Relaxed structures from a DFT study of the aqueous equilibrium [Ce(H2O)8]³⁺ + C6H5O7³⁻ ⇌ [Ce(C6H5O7)(H2O)6] + 2 H2O; ligand, in any protonation state: citrate

They can include metastable forms and fragments. Learned potentials proposed many of the starting structures.

A dissolved species (6 C, 1 Ce, 17 H and 13 O atoms, doublet), relaxed in B3LYP-D4 in a continuum of water:
37
pbc="F F F"
Ce -1.765 -1.499 0.504
O 0.583 1.399 -2.139
C 1.522 1.247 -1.071
C 2.236 -0.108 -1.204
C 1.305 -1.298 -1.005
O 0.048 -1.068 -1.103
O 1.784 -2.427 -0.763
C 2.534 2.398 -1.213
C 1.95 3.8 -1.25
O 2.531 4.767 -0.785
O 0.782 3.96 -1.865
C 0.815 1.354 0.318
O -0.341 1.857 0.369
O 1.465 0.937 1.311
H 3.071 -0.184 -0.496
H 2.663 -0.177 -2.218
H 3.073 2.267 -2.168
H 3.276 2.356 -0.406
O -0.419 -3.73 0.213
O -3.448 -2.517 -0.466
O -1.993 0.585 2.131
O -2.402 0.6 -0.934
O 0.308 -1.391 2.16
O -2.659 -2.606 2.671
H -1.381 1.193 1.643
H -4.105 -3.139 -0.798
H -2.935 -3.533 2.596
H 0.027 -1.322 3.085
H -0.21 -4.175 1.048
H -3.259 0.995 -0.71
H -0.049 0.658 -2.06
H -2.066 -2.576 3.438
H -2.862 1.012 2.091
H 0.45 -3.402 -0.142
H 0.764 -0.536 1.964
H 0.426 3.069 -2.137
H -1.721 1.236 -0.609

A dissolved species (6 C, 1 Ce, 15 H and 12 O atoms, doublet), relaxed in B3LYP-D4 in a continuum of water:
34
pbc="F F F"
Ce -1.826 -1.162 0.931
O 3.756 0.476 -0.63
C 2.519 1.157 -0.508
C 2.057 1.203 0.981
C 1.407 -0.088 1.473
O 0.184 -0.015 1.828
O 2.07 -1.154 1.485
C 1.544 0.408 -1.446
C 0.058 0.675 -1.248
O -0.724 -0.31 -1.211
O -0.336 1.877 -1.115
C 2.742 2.626 -0.945
O 1.689 3.355 -1.215
O 3.876 3.082 -0.997
H 1.344 2.023 1.129
H 2.95 1.414 1.587
H 1.721 -0.666 -1.313
H 1.796 0.654 -2.491
O -3.904 -0.617 -0.602
O -3.215 -1.513 2.594
O -2.273 1.451 0.873
O -2.356 -3.253 -0.529
O 0.022 -2.926 1.363
H 4.461 1.139 -0.518
H 0.803 2.807 -1.167
H -4.511 -1.352 -0.786
H -3.644 -0.281 -1.474
H -3.892 -1.592 3.275
H -1.685 1.77 0.15
H -3.174 1.643 0.571
H -2.91 -3.071 -1.304
H -1.6 -3.758 -0.869
H 0.187 -3.603 0.69
H 0.864 -2.4 1.44

A dissolved species (6 C, 1 Ce, 17 H and 13 O atoms, doublet), relaxed in B3LYP-D4 in a continuum of water:
37
pbc="F F F"
Ce 0.399 2 -0.824
O -1.744 -3.103 1.865
C -1.01 -2.153 1.08
C -1.641 -2.221 -0.315
C -1.221 -1.087 -1.23
O -0.341 -0.299 -0.768
O -1.745 -0.966 -2.364
C 0.476 -2.603 1.087
C 1.532 -1.7 0.475
O 2.135 -1.967 -0.558
O 1.861 -0.626 1.178
C -1.249 -0.745 1.721
O -0.313 -0.235 2.422
O -2.367 -0.213 1.555
H -2.736 -2.195 -0.22
H -1.386 -3.18 -0.792
H 0.526 -3.571 0.573
H 0.768 -2.757 2.138
O 0.116 2.376 1.742
O 0.59 4.047 -1.632
O 2.794 1.893 0.239
O 2.046 0.448 -2.213
O -2.153 1.963 -0.208
O -0.882 1.527 -3.064
H -1.359 -3.153 2.755
H 1.11 -0.444 1.843
H 0.928 2.653 2.192
H -0.099 1.484 2.116
H 0.451 4.757 -2.27
H 2.952 2.504 0.975
H 2.744 1.003 0.645
H 2.173 -0.38 -1.703
H 2.936 0.816 -2.315
H -2.299 1.25 0.457
H -2.474 2.775 0.212
H -1.208 0.594 -2.947
H -0.309 1.509 -3.846

A dissolved species (6 C, 1 Ce, 17 H and 13 O atoms, doublet), relaxed in B3LYP-D4 in a continuum of water:
37
pbc="F F F"
Ce 0.345 2.004 -0.84
O -1.627 -3.043 2.033
C -0.94 -2.149 1.147
C -1.553 -2.271 -0.258
C -1.164 -1.146 -1.199
O -0.314 -0.319 -0.75
O -1.687 -1.067 -2.338
C 0.563 -2.542 1.18
C 1.59 -1.623 0.542
O 2.207 -1.898 -0.481
O 1.878 -0.516 1.213
C -1.236 -0.738 1.752
O -0.321 -0.171 2.433
O -2.372 -0.256 1.566
H -2.65 -2.279 -0.174
H -1.26 -3.233 -0.708
H 0.655 -3.525 0.699
H 0.844 -2.649 2.238
O 0.011 2.446 1.721
O 0.517 4.04 -1.679
O 2.717 2.047 0.267
O 2.078 0.506 -2.153
O -2.204 1.889 -0.237
O -0.913 1.451 -3.071
H -1.608 -3.938 1.656
H 1.118 -0.341 1.868
H 0.81 2.755 2.173
H -0.175 1.552 2.104
H 0.403 4.757 -2.315
H 2.842 2.675 0.995
H 2.71 1.161 0.683
H 2.221 -0.318 -1.639
H 2.958 0.902 -2.239
H -2.335 1.186 0.442
H -2.556 2.699 0.162
H -1.206 0.509 -2.942
H -0.344 1.445 -3.855

A dissolved species (6 C, 1 Ce, 11 H and 10 O atoms, doublet), relaxed in B3LYP-D4 in a continuum of water:
28
pbc="F F F"
Ce -1.769 -0.895 -0.018
O 0.385 0.228 -0.562
C 1.054 0.777 0.583
C 0.514 2.193 0.808
C -1.001 2.344 0.987
O -1.768 1.342 0.737
O -1.432 3.453 1.349
C 2.566 0.785 0.292
C 3.118 -0.594 -0.108
O 2.355 -1.331 -0.83
O 4.27 -0.913 0.248
C 0.767 -0.095 1.845
O -0.166 -0.965 1.74
O 1.431 0.109 2.872
H 1.006 2.646 1.68
H 0.789 2.81 -0.064
H 2.749 1.467 -0.555
H 3.118 1.172 1.157
O -0.175 -2.788 -0.741
O -1.983 -0.242 -2.464
O -4.239 -1.558 0.262
H 1.033 -0.466 -0.907
H 0.76 -2.495 -0.733
H -0.318 -3.18 -1.617
H -2.345 -0.891 -3.089
H -1.183 0.111 -2.886
H -4.638 -2.168 -0.38
H -4.896 -0.854 0.394

A dissolved species (6 C, 1 Ce, 13 H and 11 O atoms, doublet), relaxed in B3LYP-D4 in a continuum of water:
31
pbc="F F F"
Ce -0.715 -1.261 0.092
O 1.178 3.653 -1.289
C 0.745 2.433 -0.687
C 1.868 2.002 0.305
C 1.934 0.525 0.661
O 0.952 0.019 1.309
O 2.926 -0.149 0.293
C -0.61 2.788 -0.009
C -1.244 1.854 1.019
O -1.803 0.778 0.584
O -1.252 2.188 2.217
C 0.568 1.399 -1.841
O 0.228 0.21 -1.549
O 0.778 1.807 -3
H 1.745 2.584 1.232
H 2.822 2.287 -0.154
H -0.432 3.749 0.491
H -1.346 2.954 -0.811
O -3.182 -2.013 0.358
O -1.164 -3.031 -1.75
O -0.622 -2.655 2.264
O 1.577 -2.455 -0.352
H 1.733 -3.215 0.229
H -3.665 -1.596 1.089
H 0.263 -2.849 2.613
H -1.885 -3.671 -1.64
H 1.231 3.451 -2.247
H -1.092 -3.505 2.266
H -3.374 -2.961 0.431
H -0.399 -3.549 -2.045
H 2.236 -1.769 -0.077

A dissolved species (6 C, 1 Ce, 13 H and 11 O atoms, doublet), relaxed in B3LYP-D4 in a continuum of water:
31
pbc="F F F"
Ce -0.686 -1.27 0.109
O 1.127 3.659 -1.32
C 0.713 2.439 -0.705
C 1.855 2.027 0.27
C 1.934 0.558 0.655
O 0.955 0.055 1.311
O 2.935 -0.113 0.307
C -0.633 2.788 -0.006
C -1.267 1.841 1.011
O -1.807 0.76 0.564
O -1.295 2.171 2.21
C 0.522 1.399 -1.852
O 0.238 0.198 -1.549
O 0.663 1.817 -3.017
H 1.75 2.626 1.188
H 2.8 2.305 -0.213
H -0.448 3.741 0.506
H -1.376 2.969 -0.799
O -3.148 -2.049 0.368
O -1.127 -3.041 -1.733
O -0.595 -2.665 2.283
O 1.618 -2.445 -0.316
H 1.789 -3.203 0.265
H -3.627 -1.672 1.123
H 0.289 -2.855 2.637
H -1.824 -3.703 -1.603
H 1.118 3.467 -2.281
H -1.061 -3.517 2.281
H -3.324 -3.003 0.403
H -0.355 -3.535 -2.051
H 2.268 -1.748 -0.045

A dissolved species (6 C, 1 Ce, 15 H and 12 O atoms, doublet), relaxed in B3LYP-D4 in a continuum of water:
34
pbc="F F F"
Ce -0.568 -0.287 -1.304
O -0.211 -0.233 1.145
C 0.566 0.86 1.649
C 2.07 0.568 1.486
C 2.597 0.286 0.077
O 1.767 0.073 -0.874
O 3.835 0.256 -0.079
C 0.215 1.063 3.135
C 0.303 -0.217 3.984
O -0.01 -1.317 3.417
O 0.634 -0.112 5.187
C 0.185 2.119 0.828
O -0.512 1.922 -0.223
O 0.591 3.228 1.219
H 2.651 1.404 1.901
H 2.324 -0.316 2.094
H -0.829 1.414 3.209
H 0.855 1.838 3.573
O -0.8 -2.732 -0.479
O 0.723 -1.671 -3.113
O -2.254 -1.189 -3.122
O -2.974 -0.194 -0.32
O -0.328 1.462 -3.2
H -0.613 -2.854 0.465
H 1.625 -1.356 -3.287
H -2.057 -0.939 -4.039
H 0.131 2.273 -2.928
H -3.035 0.335 0.492
H -3.18 -0.934 -2.984
H 0.136 1.158 -3.996
H -0.232 -3.372 -0.937
H -3.685 0.134 -0.893
H 0.31 -1.767 -3.985
H -0.229 -0.904 1.902

A dissolved species (6 C, 1 Ce, 13 H and 11 O atoms, doublet), relaxed in B3LYP-D4 in a continuum of water:
31
pbc="F F F"
Ce 0.926 -0.532 1.061
O -0.12 0.802 -0.521
C -0.812 0.147 -1.561
C -2.226 -0.274 -1.096
C -2.336 -1.198 0.12
O -1.321 -1.36 0.886
O -3.44 -1.742 0.332
C -0.927 1.114 -2.767
C -1.389 2.514 -2.392
O -1.017 2.946 -1.206
O -2.034 3.222 -3.162
C -0.023 -1.122 -1.994
O 0.901 -1.502 -1.196
O -0.334 -1.705 -3.049
H -2.771 -0.747 -1.926
H -2.79 0.639 -0.836
H 0.074 1.241 -3.214
H -1.59 0.717 -3.545
O 0.574 -1.199 3.573
O 1.978 -2.915 1.271
O 3.416 0.165 1.286
O 0.608 1.787 2.202
H 1.243 2.061 2.882
H 4.055 -0.478 1.633
H -0.349 -1.202 3.874
H 2.438 -3.256 0.488
H -0.544 2.109 -0.724
H 0.538 2.542 1.596
H 3.631 1.006 1.721
H 1.061 -0.704 4.252
H 2.58 -3.077 2.014

A dissolved species (6 C, 1 Ce, 15 H and 12 O atoms, doublet), relaxed in B3LYP-D4 in a continuum of water:
34
pbc="F F F"
Ce -0.54 1.076 -0.703
O 0.495 -1.091 -0.116
C 1.289 -1.1 1.077
C 0.388 -1.26 2.317
C -0.727 -0.235 2.534
O -1.005 0.6 1.604
O -1.337 -0.272 3.622
C 2.293 -2.265 0.983
C 1.655 -3.622 0.642
O 0.632 -3.612 -0.122
O 2.19 -4.66 1.092
C 2.043 0.253 1.148
O 1.675 1.153 0.319
O 2.932 0.394 2.005
H 1.013 -1.274 3.222
H -0.104 -2.246 2.268
H 3.013 -2.047 0.176
H 2.862 -2.35 1.917
O 0.816 2.745 -2.186
O -0.86 3.398 0.437
O -2.447 2.336 -2.02
O -2.411 -0.72 -0.95
O -0.254 0.008 -3.061
H -0.329 0.596 -3.829
H -2.625 -1.157 -0.11
H 1.51 3.229 -1.711
H -2.795 1.859 -2.791
H -1.334 4.077 -0.069
H -0.869 -0.722 -3.235
H -3.23 2.585 -1.504
H -3.26 -0.399 -1.294
H -1.305 3.361 1.298
H 0.327 -2.068 -0.318
H 0.298 3.427 -2.643

A dissolved species (6 C, 1 Ce, 15 H and 12 O atoms, doublet), relaxed in B3LYP-D4 in a continuum of water:
34
pbc="F F F"
Ce -0.263 0.693 1.018
O 1.612 -2.074 -3.134
C 0.849 -1.399 -2.141
C 1.022 0.134 -2.361
C 2.061 0.803 -1.466
O 1.626 1.337 -0.38
O 3.264 0.803 -1.797
C -0.643 -1.813 -2.305
C -1.551 -1.429 -1.14
O -1.634 -0.192 -0.819
O -2.16 -2.332 -0.519
C 1.344 -1.903 -0.751
O 0.847 -1.367 0.288
O 2.172 -2.835 -0.747
H 1.307 0.262 -3.413
H 0.062 0.633 -2.198
H -1.023 -1.337 -3.224
H -0.681 -2.902 -2.437
O 0.994 0.029 3.188
O 0.714 2.892 2.074
O -1.359 2.728 -0.187
O -1.787 -1.228 1.994
O -2.016 1.645 2.735
H -2.671 0.953 2.921
H 1.644 3.052 1.845
H -2.227 2.549 -0.583
H 1.382 -0.86 3.171
H -2.052 -1.744 1.193
H 2.104 -2.767 -2.648
H 1.723 0.622 3.43
H 0.67 2.975 3.04
H -2.53 2.41 2.432
H -1.315 -1.857 2.563
H -1.485 3.519 0.359

A dissolved species (6 C, 1 Ce, 17 H and 13 O atoms, doublet), relaxed in B3LYP-D4 in a continuum of water:
37
pbc="F F F"
Ce -0.435 -0.117 1.22
O 1.014 -0.188 -0.856
C 0.283 -0.133 -2.089
C 1.165 0.56 -3.146
C 1.679 1.942 -2.712
O 2.04 2.061 -1.487
O 1.755 2.856 -3.558
C -0.049 -1.57 -2.496
C -0.833 -2.401 -1.473
O -1.105 -1.893 -0.333
O -1.168 -3.557 -1.81
C -1.034 0.682 -1.9
O -1.316 1.06 -0.715
O -1.733 0.909 -2.903
H 2.051 -0.074 -3.32
H 0.622 0.643 -4.095
H -0.615 -1.571 -3.439
H 0.894 -2.105 -2.694
O -2.868 -0.817 1.879
O -0.346 -2.368 2.62
O -1.843 1.944 2.155
O 2.047 -0.837 1.784
O 0.218 0.5 3.728
O 0.9 2.197 1.123
H 1.576 0.643 -0.866
H -3.133 -1.592 1.358
H -3.55 -0.15 1.701
H -0.753 -3.097 2.125
H 0.595 -2.602 2.678
H -2.661 2.099 1.657
H -1.274 2.701 1.94
H 2.454 -0.3 2.483
H 2.651 -0.771 1.028
H 0.336 -0.273 4.303
H -0.491 1.016 4.143
H 1.28 2.332 0.23
H 1.649 2.268 1.733

A dissolved species (6 C, 1 Ce, 15 H and 12 O atoms, doublet), relaxed in B3LYP-D4 in a continuum of water:
34
pbc="F F F"
Ce -0.243 -0.949 0.958
O 0.715 1.001 -0.285
C 0.356 1.049 -1.674
C 1.394 0.236 -2.452
C 1.572 -1.232 -2.041
O 0.97 -1.671 -0.999
O 2.322 -1.936 -2.747
C 0.341 2.525 -2.114
C -0.574 3.407 -1.248
O -0.579 3.167 0.011
O -1.234 4.317 -1.791
C -1.063 0.435 -1.89
O -1.599 -0.149 -0.891
O -1.581 0.537 -3.016
H 2.376 0.723 -2.334
H 1.158 0.26 -3.525
H 1.365 2.923 -2.014
H 0.051 2.605 -3.168
O -0.766 -1.304 3.526
O -1.403 1.191 1.93
O -2.342 -2.454 0.909
O 1.985 -0.333 2.125
O 0.694 -3.287 1.714
H 0.317 1.844 0.096
H -0.792 -0.484 4.044
H -0.141 -1.879 3.995
H -2.346 1.087 2.135
H -1.351 1.934 1.293
H -2.716 -2.725 1.763
H -3.092 -2.123 0.389
H 2.688 -0.013 1.537
H 2.397 -1.024 2.667
H 1.071 -3.79 0.974
H 0.049 -3.886 2.123

A dissolved species (6 C, 1 Ce, 13 H and 11 O atoms, doublet), relaxed in B3LYP-D4 in a continuum of water:
31
pbc="F F F"
Ce 0.644 0.908 0.97
O -2.508 -1.831 -2.33
C -1.502 -1.33 -1.459
C -2.073 -1.336 -0.008
C -2.573 0.013 0.502
O -1.751 0.7 1.218
O -3.72 0.404 0.211
C -0.256 -2.26 -1.567
C 1.019 -1.708 -0.938
O 0.992 -1.405 0.309
O 2.033 -1.539 -1.653
C -1.098 0.084 -1.976
O -0.27 0.755 -1.282
O -1.581 0.453 -3.063
H -1.304 -1.697 0.682
H -2.904 -2.053 -0.01
H -0.068 -2.453 -2.631
H -0.51 -3.214 -1.079
O 0.784 -0.314 3.244
O 2.766 0.901 -0.533
O 2.129 2.32 2.584
O 0.39 3.379 0.296
H 3.602 0.916 -0.041
H 1.087 4.004 0.554
H 0.211 -1.093 3.324
H 2.716 1.833 3.183
H -2.518 -1.215 -3.091
H 2.736 0.019 -0.981
H 0.604 0.22 4.034
H 2.682 3.009 2.183
H 0.243 3.53 -0.652

A dissolved species (6 C, 1 Ce, 17 H and 13 O atoms, doublet), relaxed in B3LYP-D4 in a continuum of water:
37
pbc="F F F"
Ce 0.442 -0.898 0.856
O 0.237 1.158 -0.56
C -1.022 1.345 -1.221
C -1.926 2.161 -0.293
C -2.199 1.577 1.098
O -1.526 0.569 1.5
O -3.072 2.144 1.792
C -0.763 2.088 -2.546
C 0.286 1.41 -3.441
O 1.309 0.911 -2.848
O 0.122 1.405 -4.678
C -1.693 -0.034 -1.511
O -1.167 -1.059 -0.965
O -2.705 -0.054 -2.234
H -2.893 2.343 -0.783
H -1.461 3.149 -0.138
H -1.701 2.216 -3.098
H -0.377 3.093 -2.303
O 1.873 -1.402 -1.318
O 0.669 0.166 3.268
O 2.179 -2.291 2.222
O 2.648 0.529 0.966
O 0.276 -3.433 0.213
O -1.383 -2.013 2.392
H 0.899 1.064 -1.313
H 1.587 -2.231 -1.732
H 1.701 -0.707 -1.99
H -0.139 0.707 3.287
H 1.401 0.801 3.303
H 2.755 -2.891 1.722
H 2.771 -1.799 2.812
H 3.441 -0.024 1.043
H 2.806 1.086 0.187
H 0.006 -4.005 0.949
H -0.407 -3.555 -0.465
H -1.083 -2.326 3.26
H -1.893 -1.2 2.568

A dissolved species (6 C, 1 Ce, 13 H and 11 O atoms, doublet), relaxed in B3LYP-D4 in a continuum of water:
31
pbc="F F F"
Ce -1.238 -0.382 0.99
O 0.985 0.139 -0.019
C 1.034 -0.04 -1.443
C 1.425 -1.495 -1.717
C 0.547 -2.579 -1.081
O -0.381 -2.24 -0.264
O 0.792 -3.764 -1.382
C 2.072 0.944 -2.015
C 1.813 2.406 -1.614
O 1.402 2.608 -0.416
O 2.042 3.313 -2.439
C -0.364 0.254 -2.075
O -1.345 0.395 -1.267
O -0.452 0.316 -3.311
H 2.45 -1.655 -1.344
H 1.455 -1.675 -2.802
H 2.117 0.857 -3.106
H 3.062 0.668 -1.614
O 0.387 -0.387 2.966
O -0.959 2.193 1.184
O -3.619 0.379 1.647
O -2.33 -2.41 2.191
H -3.966 0.105 2.512
H -1.775 -3.2 2.292
H 1.206 0.123 2.853
H -0.794 2.559 2.067
H -3.799 1.331 1.588
H -2.753 -2.279 3.054
H 0.037 -0.127 3.834
H 1.172 1.121 0.109
H -0.225 2.519 0.622

A dissolved species (6 C, 1 Ce, 17 H and 13 O atoms, doublet), relaxed in B3LYP-D4 in a continuum of water:
37
pbc="F F F"
Ce -0.444 -1.125 0.331
O 1.258 3.694 -1.795
C 0.928 2.536 -1.027
C 2.215 2.13 -0.248
C 2.297 0.675 0.188
O 1.455 0.261 1.053
O 3.166 -0.07 -0.331
C -0.254 2.985 -0.123
C -0.68 2.149 1.084
O -1.365 1.085 0.861
O -0.409 2.563 2.228
C 0.505 1.429 -2.037
O 0.145 0.299 -1.588
O 0.552 1.725 -3.249
H 2.294 2.774 0.642
H 3.067 2.344 -0.904
H 0.037 3.974 0.254
H -1.134 3.114 -0.772
O -2.955 -1.085 -0.545
O -0.78 -2.261 -2.097
O 0.552 -2.213 2.51
O -2.1 -0.99 2.47
O -1.363 -3.585 0.598
O 1.765 -2.404 -0.336
H 2.035 -3.02 0.362
H -2.17 -0.032 2.279
H -3.331 -0.191 -0.517
H 1.352 -1.72 2.753
H -2.257 -3.718 0.245
H -0.147 -2.982 -2.239
H 1.172 3.404 -2.727
H -0.09 -2.017 3.213
H -2.955 -1.331 -1.484
H -0.4 -1.496 -2.566
H 2.433 -1.668 -0.31
H -1.408 -3.888 1.519
H -2.985 -1.349 2.302

A dissolved species with 12 outer waters (6 C, 1 Ce, 41 H and 25 O atoms, doublet), relaxed in B3LYP-D4 in a continuum of water:
73
pbc="F F F"
Ce 0.199 -0.897 0.798
O 0.223 1.363 -0.348
C -1.013 1.791 -0.93
C -1.797 2.539 0.151
C -2.063 1.777 1.452
O -1.519 0.647 1.649
O -2.815 2.33 2.293
C -0.701 2.72 -2.119
C 0.196 2.096 -3.19
O 1.135 1.318 -2.786
O 0.013 2.382 -4.391
C -1.836 0.562 -1.418
O -1.43 -0.593 -1.05
O -2.839 0.769 -2.12
H -2.762 2.875 -0.254
H -1.237 3.448 0.423
H -1.632 3.076 -2.574
H -0.163 3.6 -1.728
O 1.517 -1.27 -1.496
O 0.88 -0.175 3.272
O 2.08 -2.481 1.709
O 2.544 0.391 0.82
O -0.341 -3.374 -0.064
O -1.369 -2.199 2.44
H 0.844 1.275 -1.114
H 1.193 -2.037 -2.03
H 1.412 -0.482 -2.062
H 1.685 -0.674 3.484
H 1.165 0.777 3.204
H 2.778 -2.549 1.008
H 1.858 -3.39 1.957
H 3.239 -0.164 1.203
H 2.928 0.749 -0.023
H 0.115 -4.004 0.514
H -1.291 -3.669 -0.074
H -1.175 -3.145 2.519
H -1.383 -1.837 3.366
O 3.815 -2.276 -0.376
H 3.09 -1.862 -0.903
H 4.056 -3.078 -0.863
O 3.575 1.49 -1.445
H 2.797 1.529 -2.04
H 4.198 0.896 -1.89
O -2.004 4.041 -5.214
H -1.279 3.441 -4.909
H -1.886 4.102 -6.173
O -1.227 -0.934 4.812
H -0.94 -1.459 5.574
H -0.4 -0.553 4.429
O 2.647 -0.078 -4.655
H 2.089 0.454 -4.041
H 2.888 -0.861 -4.139
O -3.924 4.769 1.805
H -3.519 3.881 1.98
H -4.408 4.984 2.615
O -2.681 -2.583 -2.573
H -2.252 -1.859 -2.064
H -2.846 -3.262 -1.89
O -3.88 -2.064 1.284
H -3.03 -2.025 1.781
H -4.562 -2.212 1.956
O 1.717 2.296 2.676
H 2.458 2.628 3.231
H 2.135 1.811 1.932
O -2.942 -4.11 -0.212
H -3.422 -3.457 0.36
H -3.21 -4.991 0.088
O 3.756 3.283 4.301
H 4.64 3.078 3.957
H 3.741 2.875 5.182
O 0.61 -3.559 -2.636
H 1.337 -4.197 -2.693
H 0.226 -3.682 -1.736

A dissolved species with 12 outer waters (6 C, 1 Ce, 41 H and 25 O atoms, doublet), relaxed in B3LYP-D4 in a continuum of water:
73
pbc="F F F"
Ce 0.088 -0.293 0.504
O -0.256 1.802 -0.926
C -1.551 1.964 -1.525
C -2.484 2.628 -0.497
C -2.676 1.852 0.806
O -1.663 1.293 1.333
O -3.818 1.821 1.329
C -1.402 2.832 -2.782
C -0.418 2.27 -3.812
O 0.575 1.593 -3.371
O -0.605 2.522 -5.023
C -2.129 0.561 -1.866
O -1.791 -0.387 -1.096
O -2.911 0.447 -2.836
H -3.461 2.817 -0.96
H -2.045 3.604 -0.229
H -2.377 2.995 -3.255
H -1.014 3.817 -2.474
O 1.084 -0.848 -1.944
O 0.534 1.011 2.826
O 1.803 -1.705 1.927
O 2.328 1.003 0.125
O -0.27 -2.836 -0.149
O -1.429 -1.579 2.149
H 0.354 1.709 -1.703
H 0.539 -1.557 -2.36
H 0.974 -0.072 -2.528
H -0.325 1.462 2.731
H 1.21 1.721 2.687
H 2.005 -2.544 1.442
H 1.374 -1.98 2.772
H 3.092 0.468 0.449
H 2.585 1.32 -0.779
H -1.031 -3.138 0.371
H -0.502 -2.961 -1.103
H -0.918 -1.941 2.909
H -2.203 -1.101 2.531
O -3.608 -0.184 3.162
H -4.458 -0.647 3.205
H -3.741 0.575 2.529
O 4.2 -0.673 1.164
H 4.888 -0.37 1.775
H 3.477 -1.057 1.713
O -2.897 -2.062 -3.846
H -3.636 -2.572 -3.481
H -2.985 -1.155 -3.446
O 0.315 -2.351 4.135
H 0.362 -3.139 4.695
H 0.269 -1.561 4.741
O 3.565 -1.967 -1.328
H 2.743 -1.489 -1.58
H 3.922 -1.472 -0.566
O -0.538 -2.881 -2.828
H -1.413 -2.622 -3.23
H -0.2 -3.621 -3.354
O 2.271 -3.855 0.278
H 1.333 -3.69 0.041
H 2.777 -3.29 -0.352
O -2.531 0.588 5.576
H -2.963 0.308 4.732
H -3.015 0.121 6.274
O 3.087 1.956 -2.322
H 3.708 1.346 -2.748
H 2.265 1.897 -2.857
O 0.169 0.008 5.392
H -0.793 0.198 5.511
H 0.388 0.438 4.533
O 2.324 2.917 2.068
H 3.192 2.921 2.498
H 2.427 2.332 1.278
O 1.291 1.551 -6.741
H 1.919 1.046 -6.204
H 0.623 1.886 -6.089

A dissolved species with 12 outer waters (6 C, 1 Ce, 39 H and 24 O atoms, doublet), relaxed in B3LYP-D4 in a continuum of water:
70
pbc="F F F"
Ce 0.925 -0.369 0.096
O 1.655 1.682 -1.07
C 1.347 1.738 -2.468
C 2.519 1.101 -3.22
C 2.836 -0.349 -2.834
O 2.279 -0.859 -1.802
O 3.647 -0.981 -3.544
C 1.124 3.221 -2.834
C 0.005 3.825 -1.973
O 0.118 3.686 -0.706
O -0.969 4.384 -2.528
C 0.043 0.94 -2.779
O -0.464 0.265 -1.816
O -0.421 0.996 -3.926
H 3.427 1.694 -3.024
H 2.34 1.138 -4.304
H 2.059 3.766 -2.629
H 0.883 3.32 -3.898
O -0.121 -2.135 3.396
O -0.672 1.445 1.079
O -1.214 -1.701 0.615
O 2.328 0.915 1.842
O 1.842 -2.359 1.432
H 1.162 2.452 -0.664
H -0.019 -1.157 3.517
H 0.221 -2.532 4.213
H -1.608 1.111 1.004
H -0.62 2.285 0.586
H -1.089 -2.11 1.488
H -1.976 -1.065 0.71
H 1.774 0.837 2.651
H 3.122 0.345 2.004
H 1.813 -3.138 0.817
H 1.176 -2.489 2.146
O -2.865 -2.569 3.798
H -3.141 -3.228 3.142
H -1.903 -2.436 3.634
O 0.187 0.59 3.546
H -0.255 1.041 2.79
H -0.065 1.081 4.342
O 2.014 3.775 1.56
H 1.393 3.885 0.818
H 2.175 2.811 1.604
O -4.369 1.184 -1.195
H -3.873 0.555 -1.77
H -3.945 2.066 -1.313
O -3.331 3.775 -1.262
H -3.228 4.023 -0.331
H -2.474 4.033 -1.685
O 4.203 -1.049 2.05
H 4.552 -1.276 2.925
H 3.451 -1.667 1.9
O 3.78 -3.657 -2.622
H 3.713 -2.717 -2.906
H 3.091 -3.77 -1.935
O -4.26 -0.256 3.326
H -4.046 0.371 4.033
H -3.757 -1.08 3.548
O -0.637 -3.386 -1.514
H -0.98 -2.83 -0.778
H -1.295 -4.087 -1.633
O -2.891 -0.778 -2.493
H -1.984 -0.457 -2.254
H -3.024 -1.566 -1.946
O -3.029 0.23 0.951
H -3.625 0.577 0.238
H -3.547 0.145 1.79
O 1.797 -4.161 -0.582
H 0.898 -3.964 -0.955
H 1.796 -5.112 -0.393

A dissolved species with 12 outer waters (6 C, 1 Ce, 39 H and 24 O atoms, doublet), relaxed in B3LYP-D4 in a continuum of water:
70
pbc="F F F"
Ce 0.093 -0.832 -0.022
O 0.99 1.411 -0.776
C 0.657 1.8 -2.113
C 1.761 1.263 -3.028
C 2.061 -0.236 -2.915
O 1.448 -0.955 -2.063
O 2.938 -0.688 -3.691
C 0.55 3.34 -2.157
C -0.496 3.844 -1.155
O -0.371 3.413 0.046
O -1.416 4.601 -1.531
C -0.714 1.193 -2.534
O -1.216 0.317 -1.762
O -1.239 1.596 -3.59
H 2.697 1.796 -2.798
H 1.523 1.483 -4.079
H 1.53 3.757 -1.875
H 0.304 3.675 -3.17
O -0.579 -1.606 2.408
O -1.352 0.972 1.206
O -1.782 -2.424 -0.713
O 2.314 -0.276 1.172
O 1 -3.272 0.264
H 0.607 2.124 -0.192
H -1.169 -0.929 2.774
H 0.091 -1.795 3.12
H -2.327 0.933 1.049
H -1.108 1.858 0.87
H -1.931 -3.094 -0.013
H -2.636 -1.973 -0.899
H 2.988 0.037 0.548
H 2.67 -1.12 1.573
H 1.28 -3.738 -0.572
H 0.264 -3.799 0.641
O -3.918 3.288 -1.115
H -3.073 3.784 -1.17
H -3.966 2.781 -1.961
O 3.761 -3.211 -3.262
H 3.453 -2.271 -3.404
H 4.545 -3.137 -2.698
O 2.926 -2.669 2.172
H 2.289 -3.043 1.521
H 2.405 -2.579 3.002
O -3.74 -0.637 -1.552
H -4.011 -0.121 -0.762
H -2.853 -0.252 -1.762
O 1.725 -4.497 -2.009
H 2.01 -5.413 -1.875
H 2.491 -4.047 -2.454
O -4.001 1.664 -3.385
H -4.2 0.836 -2.907
H -3.028 1.603 -3.542
O 1.727 0.268 5.417
H 1.825 0.844 4.61
H 0.944 0.607 5.877
O -4.005 1.159 0.566
H -3.99 1.993 0.023
H -4.686 1.288 1.242
O -1.419 -4.044 1.476
H -1.266 -3.242 2.026
H -1.831 -4.706 2.051
O 1.253 -2.132 4.307
H 0.997 -2.774 4.987
H 1.43 -1.274 4.785
O 2.112 1.696 3.166
H 1.454 2.393 2.937
H 2.118 1.054 2.424
O 0.305 3.75 2.679
H 0.74 4.602 2.837
H 0.048 3.767 1.73
